Relaxed structures: Fm-3m Al(110) on P42/n Ag4SiO4(110)

9 cells of Al(110) on 2 of Ag4SiO4(110), with [1-1-2] along [001]; the film is strained by +1.2% and −4.0% in the plane and +1.9% along its normal. The learned potential PET-MAD placed the film on the substrate, for up to three pairs of terminations. DFT then relaxed up to 6 Å on each side of the interface, with the rest of the substrate held and the rest of the film rigid, and the same atoms of each slab alone.

The interface (Ag80Al81O80Si20), relaxed in r2SCAN+rVV10:
261
Lattice="4.6761 0 0 0 20.9194 0 0 0 51.2" pbc="T T F"
Ag 0.223 3.985 6.723
Ag 2.113 9.217 6.735
Ag 0.223 14.445 6.723
Ag 2.113 19.677 6.735
O 0.814 0.499 7.166
O 1.519 5.728 7.167
O 0.814 10.959 7.166
O 1.519 16.187 7.167
Ag 2.043 2.108 7.563
Ag 0.295 7.337 7.571
Ag 2.043 12.567 7.563
Ag 0.295 17.796 7.571
O 3.142 3.825 7.976
O 3.869 9.053 7.985
O 3.142 14.284 7.976
O 3.869 19.513 7.985
Si 2.308 5.139 8.471
Si 0.028 10.371 8.472
Si 2.308 15.599 8.471
Si 0.028 20.83 8.472
O 3.748 1.11 9.037
O 3.263 6.339 9.038
O 3.748 11.57 9.037
O 3.263 16.799 9.038
Ag 0.154 2.885 9.684
O 1.359 4.657 9.728
Ag 2.18 8.113 9.691
O 0.978 9.89 9.728
Ag 0.154 13.345 9.684
O 1.359 15.116 9.728
Ag 2.18 18.573 9.691
O 0.978 20.349 9.728
Ag 2.569 1.056 10.782
Ag 4.448 6.287 10.781
Ag 2.569 11.515 10.782
Ag 4.448 16.747 10.781
Ag 2.533 4.095 11.459
Ag 4.481 9.325 11.459
Ag 2.533 14.555 11.459
Ag 4.481 19.785 11.459
O 1.411 0.54 12.493
O 0.927 5.77 12.493
O 1.411 10.999 12.493
O 0.927 16.229 12.493
Ag 0.195 2.27 12.595
Ag 2.143 7.5 12.595
Ag 0.195 12.73 12.595
Ag 2.143 17.96 12.595
O 3.75 3.993 13.19
O 3.265 9.223 13.19
O 3.75 14.453 13.19
O 3.265 19.683 13.19
Si 2.338 0 13.729
Si 0 5.23 13.729
Si 2.338 10.46 13.729
Si 0 15.689 13.729
O 3.265 1.236 14.269
O 3.75 6.466 14.269
O 3.265 11.696 14.269
O 3.75 16.926 14.269
Ag 2.143 2.96 14.864
Ag 0.195 8.19 14.864
Ag 2.143 13.419 14.864
Ag 0.195 18.649 14.864
O 0.927 4.69 14.966
O 1.411 9.92 14.966
O 0.927 15.15 14.966
O 1.411 20.38 14.966
Ag 4.481 1.135 15.999
Ag 2.533 6.364 15.999
Ag 4.481 11.594 15.999
Ag 2.533 16.824 15.999
Ag 4.481 4.095 16.689
Ag 2.533 9.325 16.689
Ag 4.481 14.555 16.689
Ag 2.533 19.785 16.689
O 0.927 0.54 17.723
O 1.411 5.77 17.723
O 0.927 10.999 17.723
O 1.411 16.229 17.723
Ag 2.143 2.27 17.824
Ag 0.195 7.5 17.824
Ag 2.143 12.73 17.824
Ag 0.195 17.96 17.824
O 3.265 3.993 18.419
O 3.75 9.223 18.419
O 3.265 14.453 18.419
O 3.75 19.683 18.419
Si 0 0 18.959
Si 2.338 5.23 18.959
Si 0 10.46 18.959
Si 2.338 15.689 18.959
O 3.75 1.236 19.499
O 3.265 6.466 19.499
O 3.75 11.696 19.499
O 3.265 16.926 19.499
Ag 0.195 2.96 20.094
Ag 2.143 8.19 20.094
Ag 0.195 13.419 20.094
Ag 2.143 18.649 20.094
O 1.411 4.69 20.195
O 0.927 9.92 20.195
O 1.411 15.15 20.195
O 0.927 20.38 20.195
Ag 2.533 1.135 21.229
Ag 4.481 6.364 21.229
Ag 2.533 11.594 21.229
Ag 4.481 16.824 21.229
Ag 2.533 4.095 21.919
Ag 4.481 9.325 21.919
Ag 2.533 14.555 21.919
Ag 4.481 19.785 21.919
O 1.411 0.54 22.952
O 0.927 5.77 22.952
O 1.411 10.999 22.952
O 0.927 16.229 22.952
Ag 0.195 2.27 23.054
Ag 2.143 7.5 23.054
Ag 0.195 12.73 23.054
Ag 2.143 17.96 23.054
O 3.75 3.993 23.649
O 3.265 9.223 23.649
O 3.75 14.453 23.649
O 3.265 19.683 23.649
Si 2.338 0 24.189
Si 0 5.23 24.189
Si 2.338 10.46 24.189
Si 0 15.689 24.189
O 3.265 1.236 24.729
O 3.75 6.466 24.729
O 3.265 11.696 24.729
O 3.75 16.926 24.729
Ag 2.143 2.96 25.324
Ag 0.195 8.19 25.324
Ag 2.143 13.419 25.324
Ag 0.195 18.649 25.324
O 0.927 4.69 25.425
O 1.411 9.92 25.425
O 0.927 15.15 25.425
O 1.411 20.38 25.425
Ag 4.45 1.119 26.415
Ag 4.511 11.613 26.426
Ag 2.683 6.275 26.536
Ag 2.782 16.709 26.601
Ag 2.583 9.314 27.113
Ag 2.503 19.681 27.127
Ag 4.631 4.038 27.201
Ag 0.052 14.536 27.272
O 0.833 0.46 28.077
O 0.999 11.116 28.12
Ag 2.13 2.196 28.211
Ag 0.462 7.366 28.201
O 1.735 5.637 28.321
Ag 2.468 12.647 28.391
O 1.956 16.255 28.504
Ag 0.474 17.778 28.472
O 3.956 9.118 28.705
O 3.787 19.409 28.812
O 3.479 3.764 28.961
O 3.708 14.302 29.116
Si 4.536 20.826 29.249
Si 0.145 10.393 29.303
Si 2.73 5.128 29.505
Si 2.781 15.516 29.69
O 3.463 0.977 29.768
O 3.827 6.219 29.942
O 3.833 11.4 30.084
O 1.188 9.668 30.349
O 3.739 16.587 30.503
O 0.866 20.375 30.467
Ag 4.666 2.837 30.672
O 1.842 4.63 30.802
Ag 3.132 8.215 30.782
O 1.771 14.867 30.796
Ag 2.79 18.968 30.946
Ag 4.437 13.138 31.335
Ag 2.278 1.55 31.696
Ag 0.312 6.499 31.952
Al 0.921 9.152 32.001
Al 0.354 19.965 32.068
Al 4.075 16.788 32.211
Ag 3.359 10.566 32.337
Al 2.117 14.147 32.342
Al 1.658 4.248 32.505
Al 4.569 2.042 33.079
Al 2.687 7.073 33.078
Al 1.108 11.725 33.214
Ag 1.534 18.004 33.223
Al 2.822 20.509 33.324
Al 4.46 14.322 33.783
Al 3.776 4.575 34.197
Al 2.207 2.202 34.464
Al 0.487 6.957 34.545
Al 2.112 15.852 34.467
Al 2.098 9.304 34.554
Al 3.778 18.289 34.625
Al 3.595 11.664 34.66
Al 0.515 20.744 34.663
Al 1.358 4.542 35.8
Al 4.482 2.251 35.902
Al 2.862 6.852 35.905
Al 4.425 9.188 35.969
Al 1.268 11.544 35.993
Al 2.862 13.792 36.015
Al 4.464 16.014 35.98
Al 1.377 18.381 36.025
Al 2.87 20.774 36.047
Al 2.11 2.215 37.387
Al 3.663 4.512 37.356
Al 0.544 6.828 37.411
Al 2.094 9.133 37.424
Al 0.532 13.784 37.429
Al 2.105 16.101 37.413
Al 3.684 18.425 37.427
Al 3.655 11.465 37.455
Al 0.539 20.79 37.455
Al 4.441 2.169 38.868
Al 1.323 4.494 38.868
Al 2.882 6.818 38.868
Al 4.441 9.142 38.868
Al 1.323 11.467 38.868
Al 2.882 13.791 38.868
Al 4.441 16.116 38.868
Al 1.323 18.44 38.868
Al 2.882 20.764 38.868
Al 2.102 2.17 40.322
Al 3.661 4.494 40.322
Al 0.543 6.819 40.322
Al 2.102 9.143 40.322
Al 3.661 11.467 40.322
Al 0.543 13.792 40.322
Al 2.102 16.116 40.322
Al 3.661 18.44 40.322
Al 0.543 20.765 40.322
Al 4.443 2.168 41.727
Al 1.326 4.493 41.727
Al 2.885 6.817 41.727
Al 4.443 9.142 41.727
Al 1.326 11.466 41.727
Al 2.885 13.79 41.727
Al 4.443 16.115 41.727
Al 1.326 18.439 41.727
Al 2.885 20.763 41.727
Al 2.104 2.166 43.199
Al 3.662 4.49 43.199
Al 0.545 6.814 43.199
Al 2.104 9.139 43.199
Al 3.662 11.463 43.199
Al 0.545 13.788 43.199
Al 2.104 16.112 43.199
Al 3.662 18.436 43.199
Al 0.545 20.761 43.199
Al 4.441 2.166 44.565
Al 1.324 4.491 44.565
Al 2.882 6.815 44.565
Al 4.441 9.139 44.565
Al 1.324 11.464 44.565
Al 2.882 13.788 44.565
Al 4.441 16.113 44.565
Al 1.324 18.437 44.565
Al 2.882 20.761 44.565

The strained slab of Fm-3m Al(110) alone (Al81), relaxed in r2SCAN+rVV10:
81
Lattice="4.6761 0 0 0 20.9194 0 0 0 25.6" pbc="T T F"
Al 4.449 2.179 7.11
Al 1.332 4.503 7.111
Al 2.89 6.827 7.11
Al 4.449 9.152 7.111
Al 1.332 11.476 7.111
Al 2.89 13.801 7.111
Al 4.449 16.125 7.111
Al 1.331 18.449 7.11
Al 2.89 20.774 7.11
Al 2.111 2.179 8.478
Al 3.67 4.503 8.478
Al 0.552 6.828 8.478
Al 2.111 9.152 8.478
Al 3.67 11.476 8.478
Al 0.552 13.801 8.478
Al 2.111 16.125 8.478
Al 3.67 18.45 8.478
Al 0.552 20.774 8.478
Al 4.449 2.179 9.929
Al 1.332 4.504 9.929
Al 2.891 6.828 9.928
Al 4.449 9.152 9.928
Al 1.332 11.477 9.929
Al 2.891 13.801 9.929
Al 4.449 16.126 9.929
Al 1.332 18.45 9.928
Al 2.891 20.774 9.928
Al 2.111 2.18 11.342
Al 3.67 4.504 11.342
Al 0.553 6.829 11.342
Al 2.111 9.153 11.342
Al 3.67 11.477 11.342
Al 0.553 13.802 11.342
Al 2.111 16.126 11.342
Al 3.67 18.451 11.342
Al 0.553 20.775 11.342
Al 4.45 2.18 12.796
Al 1.332 4.505 12.796
Al 2.891 6.829 12.796
Al 4.45 9.153 12.796
Al 1.332 11.478 12.796
Al 2.891 13.802 12.796
Al 4.45 16.127 12.796
Al 1.332 18.451 12.796
Al 2.891 20.775 12.796
Al 2.111 2.181 14.25
Al 3.669 4.505 14.25
Al 0.552 6.83 14.25
Al 2.111 9.154 14.25
Al 3.669 11.478 14.25
Al 0.552 13.803 14.25
Al 2.111 16.127 14.25
Al 3.669 18.452 14.25
Al 0.552 20.776 14.25
Al 4.452 2.179 15.655
Al 1.335 4.504 15.655
Al 2.893 6.828 15.655
Al 4.452 9.153 15.655
Al 1.335 11.477 15.655
Al 2.893 13.801 15.655
Al 4.452 16.126 15.655
Al 1.335 18.45 15.655
Al 2.893 20.775 15.655
Al 2.112 2.177 17.127
Al 3.671 4.501 17.127
Al 0.554 6.826 17.127
Al 2.112 9.15 17.127
Al 3.671 11.474 17.127
Al 0.554 13.799 17.127
Al 2.112 16.123 17.127
Al 3.671 18.448 17.127
Al 0.554 20.772 17.127
Al 4.45 2.178 18.493
Al 1.333 4.502 18.493
Al 2.891 6.826 18.493
Al 4.45 9.151 18.493
Al 1.333 11.475 18.493
Al 2.891 13.799 18.493
Al 4.45 16.124 18.493
Al 1.333 18.448 18.493
Al 2.891 20.773 18.493
